Relaxed structures from a DFT study of SiCl3I adsorbed on Ni/Si-terminated NiSi(111)

They can include metastable forms and reference structures, such as a clean host or a free molecule. Learned potentials proposed many of the starting structures, and made any amorphous part.

A slab (Cl3INi42Si49), relaxed in rev-vdW-DF2 with the first 51 atoms held:
95
Lattice="12.2077 0 0 -3.6401 9.4845 0 0 0 27.5" pbc="T T F"
Si 10.925 0.632 6
Si 5.643 3.794 6
Si 0.36 6.955 6
Ni 10.224 2.833 6.214
Ni 4.942 5.995 6.214
Ni -0.341 9.156 6.214
Si 5.426 0.475 6.349
Si 0.144 3.637 6.349
Si 7.069 6.798 6.349
Si 1.746 1.488 6.425
Si 8.671 4.65 6.425
Si 3.389 7.811 6.425
Ni 3.874 2.291 6.56
Ni -1.409 5.453 6.56
Ni 5.516 8.614 6.56
Si 8.455 1.331 6.774
Si 3.172 4.492 6.774
Si -2.11 7.654 6.774
Ni 6.365 2.25 7.511
Ni 1.083 5.412 7.511
Ni 8.008 8.573 7.511
Ni -0.119 1.743 7.78
Ni 6.806 4.905 7.78
Ni 1.523 8.066 7.78
Si 9.998 2.662 8.517
Si 4.716 5.824 8.517
Si -0.567 8.985 8.517
Ni 2.372 1.702 8.731
Ni 9.297 4.863 8.731
Ni 4.015 8.025 8.731
Si 6.102 0.357 8.942
Si 4.499 2.505 8.866
Si 0.82 3.518 8.942
Si -0.783 5.667 8.866
Si 7.745 6.68 8.942
Si 6.142 8.828 8.866
Ni 8.229 1.16 9.077
Ni 2.947 4.321 9.077
Ni -2.336 7.483 9.077
Si 0.603 0.2 9.291
Si 7.528 3.361 9.291
Si 2.246 6.522 9.291
Ni 10.721 1.119 10.028
Ni 5.438 4.28 10.028
Ni 0.156 7.441 10.028
Ni 4.236 0.612 10.296
Ni -1.046 3.773 10.296
Ni 5.879 6.934 10.296
Si 2.147 1.531 11.033
Si 9.072 4.692 11.033
Si 3.789 7.854 11.033
Ni 6.718 0.561 11.244
Ni 1.441 3.717 11.224
Ni 8.366 6.877 11.229
Si 8.86 1.34 11.416
Si 3.578 4.51 11.41
Si -1.704 7.661 11.421
Si 5.173 2.378 11.465
Si -0.112 5.526 11.489
Si 6.815 8.686 11.489
Ni 0.38 0.004 11.571
Ni 7.309 3.166 11.575
Ni 2.023 6.325 11.572
Si -0.317 2.225 11.798
Si 6.607 5.387 11.796
Si 1.329 8.543 11.788
Ni 9.77 3.136 12.54
Ni 4.483 6.298 12.546
Ni -0.813 9.458 12.553
Ni 3.289 2.623 12.831
Ni -1.997 5.77 12.86
Ni 4.936 8.933 12.86
Si 1.279 3.451 13.627
Si 8.199 6.615 13.635
Si 6.568 0.267 13.653
Ni 5.734 2.518 13.692
Ni 0.442 5.682 13.717
Ni 7.357 8.846 13.722
Si 0.921 0.025 13.936
Si 7.867 3.205 13.934
Si 2.575 6.363 13.932
Si 9.502 1.244 14.035
Ni -0.494 1.861 13.993
Si 4.22 4.395 14.034
Ni 6.429 5.02 13.988
Si -1.07 7.552 14.038
Ni 1.138 8.183 13.982
Si 4.206 0.915 14.158
Si -1.081 4.064 14.242
Si 5.839 7.223 14.244
I 2.448 1.363 16.869
Cl 6.075 1.732 17.497
Cl 1.158 8.159 17.782
Si 4.457 0.656 18.121
Cl 4.152 0.972 20.114

A slab (Cl3INi42Si49), relaxed in rev-vdW-DF2 with the first 51 atoms held:
95
Lattice="12.2077 0 0 -3.6401 9.4845 0 0 0 27.5" pbc="T T F"
Si 10.925 0.632 6
Si 5.643 3.794 6
Si 0.36 6.955 6
Ni 10.224 2.833 6.214
Ni 4.942 5.995 6.214
Ni -0.341 9.156 6.214
Si 5.426 0.475 6.349
Si 0.144 3.637 6.349
Si 7.069 6.798 6.349
Si 1.746 1.488 6.425
Si 8.671 4.65 6.425
Si 3.389 7.811 6.425
Ni 3.874 2.291 6.56
Ni -1.409 5.453 6.56
Ni 5.516 8.614 6.56
Si 8.455 1.331 6.774
Si 3.172 4.492 6.774
Si -2.11 7.654 6.774
Ni 6.365 2.25 7.511
Ni 1.083 5.412 7.511
Ni 8.008 8.573 7.511
Ni -0.119 1.743 7.78
Ni 6.806 4.905 7.78
Ni 1.523 8.066 7.78
Si 9.998 2.662 8.517
Si 4.716 5.824 8.517
Si -0.567 8.985 8.517
Ni 2.372 1.702 8.731
Ni 9.297 4.863 8.731
Ni 4.015 8.025 8.731
Si 6.102 0.357 8.942
Si 4.499 2.505 8.866
Si 0.82 3.518 8.942
Si -0.783 5.667 8.866
Si 7.745 6.68 8.942
Si 6.142 8.828 8.866
Ni 8.229 1.16 9.077
Ni 2.947 4.321 9.077
Ni -2.336 7.483 9.077
Si 0.603 0.2 9.291
Si 7.528 3.361 9.291
Si 2.246 6.522 9.291
Ni 10.721 1.119 10.028
Ni 5.438 4.28 10.028
Ni 0.156 7.441 10.028
Ni 4.236 0.612 10.296
Ni -1.046 3.773 10.296
Ni 5.879 6.934 10.296
Si 2.147 1.531 11.033
Si 9.072 4.692 11.033
Si 3.789 7.854 11.033
Ni 6.724 0.554 11.229
Ni 1.435 3.722 11.244
Ni 8.367 6.878 11.223
Si 8.861 1.338 11.421
Si 3.578 4.502 11.416
Si -1.705 7.672 11.41
Si 5.172 2.363 11.489
Si -0.11 5.539 11.465
Si 6.813 8.688 11.489
Ni 0.381 0.002 11.572
Ni 7.305 3.165 11.571
Ni 2.027 6.328 11.575
Si -0.314 2.22 11.789
Si 6.608 5.386 11.797
Si 1.324 8.549 11.796
Ni 4.487 6.297 12.54
Ni -0.8 9.46 12.547
Ni 9.752 3.136 12.554
Ni -1.993 5.784 12.83
Ni 3.293 2.61 12.859
Ni 4.928 8.932 12.86
Si 6.556 0.293 13.635
Si 8.204 6.614 13.626
Ni 5.715 2.523 13.722
Si 1.285 3.429 13.653
Ni 0.451 5.679 13.692
Ni 7.366 8.845 13.718
Si 0.932 0.041 13.933
Si 7.846 3.187 13.937
Si 2.585 6.367 13.934
Si 9.495 1.229 14.038
Ni -0.505 1.861 13.983
Si 4.22 4.406 14.035
Ni 6.431 5.023 13.993
Si -1.063 7.556 14.033
Ni 1.146 8.182 13.988
Si 4.197 0.901 14.244
Si -1.077 4.077 14.159
Si 5.844 7.226 14.242
I 9.367 4.539 16.867
Cl 0.783 4.931 17.504
Cl -0.479 1.866 17.79
Si -0.83 3.847 18.126
Cl -1.144 4.162 20.117

A slab (Cl3INi42Si49), relaxed in rev-vdW-DF2 with the first 51 atoms held:
95
Lattice="12.2077 0 0 -3.6401 9.4845 0 0 0 27.5" pbc="T T F"
Si 10.925 0.632 6
Si 5.643 3.794 6
Si 0.36 6.955 6
Ni 10.224 2.833 6.214
Ni 4.942 5.995 6.214
Ni -0.341 9.156 6.214
Si 5.426 0.475 6.349
Si 0.144 3.637 6.349
Si 7.069 6.798 6.349
Si 1.746 1.488 6.425
Si 8.671 4.65 6.425
Si 3.389 7.811 6.425
Ni 3.874 2.291 6.56
Ni -1.409 5.453 6.56
Ni 5.516 8.614 6.56
Si 8.455 1.331 6.774
Si 3.172 4.492 6.774
Si -2.11 7.654 6.774
Ni 6.365 2.25 7.511
Ni 1.083 5.412 7.511
Ni 8.008 8.573 7.511
Ni -0.119 1.743 7.78
Ni 6.806 4.905 7.78
Ni 1.523 8.066 7.78
Si 9.998 2.662 8.517
Si 4.716 5.824 8.517
Si -0.567 8.985 8.517
Ni 2.372 1.702 8.731
Ni 9.297 4.863 8.731
Ni 4.015 8.025 8.731
Si 6.102 0.357 8.942
Si 4.499 2.505 8.866
Si 0.82 3.518 8.942
Si -0.783 5.667 8.866
Si 7.745 6.68 8.942
Si 6.142 8.828 8.866
Ni 8.229 1.16 9.077
Ni 2.947 4.321 9.077
Ni -2.336 7.483 9.077
Si 0.603 0.2 9.291
Si 7.528 3.361 9.291
Si 2.246 6.522 9.291
Ni 10.721 1.119 10.028
Ni 5.438 4.28 10.028
Ni 0.156 7.441 10.028
Ni 4.236 0.612 10.296
Ni -1.046 3.773 10.296
Ni 5.879 6.934 10.296
Si 2.147 1.531 11.033
Si 9.072 4.692 11.033
Si 3.789 7.854 11.033
Ni 6.724 0.555 11.224
Ni 1.441 3.715 11.229
Ni 8.361 6.884 11.244
Si 8.861 1.349 11.41
Si 3.579 4.499 11.421
Si -1.705 7.663 11.416
Si 5.17 2.365 11.489
Si -0.11 5.524 11.489
Si 6.815 8.701 11.464
Ni 0.384 0.005 11.575
Ni 7.306 3.163 11.572
Ni 2.022 6.327 11.571
Si -0.318 2.225 11.796
Si 6.611 5.381 11.788
Si 1.326 8.548 11.798
Ni 9.766 3.137 12.546
Ni -0.795 9.459 12.54
Ni 4.47 6.297 12.553
Ni 4.932 8.946 12.83
Ni 3.286 2.609 12.86
Ni -1.989 5.771 12.859
Si 6.562 0.29 13.627
Si 1.274 3.454 13.635
Ni 5.724 2.521 13.717
Ni 0.433 5.684 13.722
Si 8.21 6.589 13.653
Ni 7.377 8.841 13.692
Si 0.942 0.043 13.934
Si 7.858 3.201 13.933
Si 2.564 6.349 13.937
Si 9.503 1.233 14.034
Ni -0.496 1.859 13.988
Si 4.213 4.39 14.038
Ni 6.42 5.021 13.982
Si -1.063 7.567 14.035
Ni 1.148 8.184 13.994
Si 4.201 0.903 14.242
Si -1.085 4.062 14.244
Si 5.849 7.238 14.157
I 4.107 7.69 16.872
Cl 7.74 8.026 17.492
Cl 6.433 4.981 17.781
Si 6.113 6.966 18.12
Cl 5.814 7.285 20.113

A slab (Cl3INi42Si49), relaxed in rev-vdW-DF2 with the first 51 atoms held:
95
Lattice="12.2077 0 0 -3.6401 9.4845 0 0 0 27.5" pbc="T T F"
Si 10.925 0.632 6
Si 5.643 3.794 6
Si 0.36 6.955 6
Ni 10.224 2.833 6.214
Ni 4.942 5.995 6.214
Ni -0.341 9.156 6.214
Si 5.426 0.475 6.349
Si 0.144 3.637 6.349
Si 7.069 6.798 6.349
Si 1.746 1.488 6.425
Si 8.671 4.65 6.425
Si 3.389 7.811 6.425
Ni 3.874 2.291 6.56
Ni -1.409 5.453 6.56
Ni 5.516 8.614 6.56
Si 8.455 1.331 6.774
Si 3.172 4.492 6.774
Si -2.11 7.654 6.774
Ni 6.365 2.25 7.511
Ni 1.083 5.412 7.511
Ni 8.008 8.573 7.511
Ni -0.119 1.743 7.78
Ni 6.806 4.905 7.78
Ni 1.523 8.066 7.78
Si 9.998 2.662 8.517
Si 4.716 5.824 8.517
Si -0.567 8.985 8.517
Ni 2.372 1.702 8.731
Ni 9.297 4.863 8.731
Ni 4.015 8.025 8.731
Si 6.102 0.357 8.942
Si 4.499 2.505 8.866
Si 0.82 3.518 8.942
Si -0.783 5.667 8.866
Si 7.745 6.68 8.942
Si 6.142 8.828 8.866
Ni 8.229 1.16 9.077
Ni 2.947 4.321 9.077
Ni -2.336 7.483 9.077
Si 0.603 0.2 9.291
Si 7.528 3.361 9.291
Si 2.246 6.522 9.291
Ni 10.721 1.119 10.028
Ni 5.438 4.28 10.028
Ni 0.156 7.441 10.028
Ni 4.236 0.612 10.296
Ni -1.046 3.773 10.296
Ni 5.879 6.934 10.296
Si 2.147 1.531 11.033
Si 9.072 4.692 11.033
Si 3.789 7.854 11.033
Ni 6.724 0.555 11.224
Ni 1.441 3.715 11.229
Ni 8.361 6.884 11.244
Si 8.861 1.349 11.41
Si 3.579 4.499 11.421
Si -1.705 7.663 11.416
Si 5.17 2.365 11.489
Si -0.11 5.524 11.489
Si 6.815 8.701 11.464
Ni 0.384 0.005 11.575
Ni 7.306 3.163 11.572
Ni 2.022 6.327 11.571
Si -0.318 2.225 11.796
Si 6.611 5.381 11.788
Si 1.326 8.548 11.797
Ni 9.765 3.137 12.546
Ni -0.795 9.459 12.54
Ni 4.47 6.297 12.553
Ni 4.932 8.946 12.83
Ni 3.286 2.609 12.86
Ni -1.989 5.771 12.859
Si 6.561 0.29 13.627
Si 1.274 3.454 13.636
Ni 5.724 2.521 13.717
Ni 0.432 5.684 13.722
Si 8.21 6.59 13.653
Ni 7.377 8.841 13.691
Si 0.942 0.043 13.934
Si 7.858 3.202 13.933
Si 2.564 6.348 13.937
Si 9.502 1.233 14.033
Ni -0.496 1.859 13.988
Si 4.213 4.391 14.038
Ni 6.42 5.021 13.982
Si -1.063 7.567 14.035
Ni 1.148 8.185 13.993
Si 4.201 0.903 14.242
Si -1.086 4.062 14.244
Si 5.85 7.238 14.158
I 4.099 7.704 16.87
Cl 7.739 7.985 17.485
Cl 6.382 4.963 17.789
Si 6.095 6.955 18.119
Cl 5.803 7.288 20.111

A slab (Cl3INi42Si49), relaxed in rev-vdW-DF2 with the first 51 atoms held:
95
Lattice="12.2077 0 0 -3.6401 9.4845 0 0 0 27.5" pbc="T T F"
Si 10.925 0.632 6
Si 5.643 3.794 6
Si 0.36 6.955 6
Ni 10.224 2.833 6.214
Ni 4.942 5.995 6.214
Ni -0.341 9.156 6.214
Si 5.426 0.475 6.349
Si 0.144 3.637 6.349
Si 7.069 6.798 6.349
Si 1.746 1.488 6.425
Si 8.671 4.65 6.425
Si 3.389 7.811 6.425
Ni 3.874 2.291 6.56
Ni -1.409 5.453 6.56
Ni 5.516 8.614 6.56
Si 8.455 1.331 6.774
Si 3.172 4.492 6.774
Si -2.11 7.654 6.774
Ni 6.365 2.25 7.511
Ni 1.083 5.412 7.511
Ni 8.008 8.573 7.511
Ni -0.119 1.743 7.78
Ni 6.806 4.905 7.78
Ni 1.523 8.066 7.78
Si 9.998 2.662 8.517
Si 4.716 5.824 8.517
Si -0.567 8.985 8.517
Ni 2.372 1.702 8.731
Ni 9.297 4.863 8.731
Ni 4.015 8.025 8.731
Si 6.102 0.357 8.942
Si 4.499 2.505 8.866
Si 0.82 3.518 8.942
Si -0.783 5.667 8.866
Si 7.745 6.68 8.942
Si 6.142 8.828 8.866
Ni 8.229 1.16 9.077
Ni 2.947 4.321 9.077
Ni -2.336 7.483 9.077
Si 0.603 0.2 9.291
Si 7.528 3.361 9.291
Si 2.246 6.522 9.291
Ni 10.721 1.119 10.028
Ni 5.438 4.28 10.028
Ni 0.156 7.441 10.028
Ni 4.236 0.612 10.296
Ni -1.046 3.773 10.296
Ni 5.879 6.934 10.296
Si 2.147 1.531 11.033
Si 9.072 4.692 11.033
Si 3.789 7.854 11.033
Ni 6.725 0.554 11.228
Ni 1.435 3.721 11.242
Ni 8.367 6.878 11.227
Si 8.862 1.341 11.418
Si 3.577 4.501 11.415
Si -1.704 7.669 11.414
Si 5.174 2.363 11.488
Si -0.111 5.538 11.469
Si 6.814 8.688 11.485
Ni 0.382 0.002 11.571
Ni 7.306 3.164 11.571
Ni 2.026 6.327 11.574
Si -0.315 2.22 11.79
Si 6.609 5.386 11.794
Si 1.325 8.548 11.795
Ni 4.486 6.297 12.538
Ni -0.798 9.46 12.546
Ni 9.754 3.136 12.555
Ni -1.993 5.782 12.844
Ni 3.293 2.608 12.857
Ni 4.929 8.935 12.856
Si 6.558 0.293 13.636
Si 8.203 6.606 13.634
Ni 5.72 2.524 13.721
Si 1.289 3.433 13.652
Ni 0.454 5.681 13.696
Ni 7.368 8.845 13.71
Si 0.934 0.037 13.933
Si 7.851 3.201 13.94
Si 2.585 6.367 13.936
Si 9.498 1.23 14.034
Ni -0.5 1.857 13.986
Si 4.217 4.402 14.03
Ni 6.425 5.024 13.985
Si -1.062 7.557 14.037
Ni 1.147 8.182 13.987
Si 4.201 0.902 14.241
Si -1.065 4.072 14.164
Si 5.843 7.23 14.229
I 9.911 4.044 17.026
Cl 8.374 7.379 17.333
Cl 6.351 4.765 17.771
Si 8.224 5.497 18.119
Cl 8.566 5.574 20.133
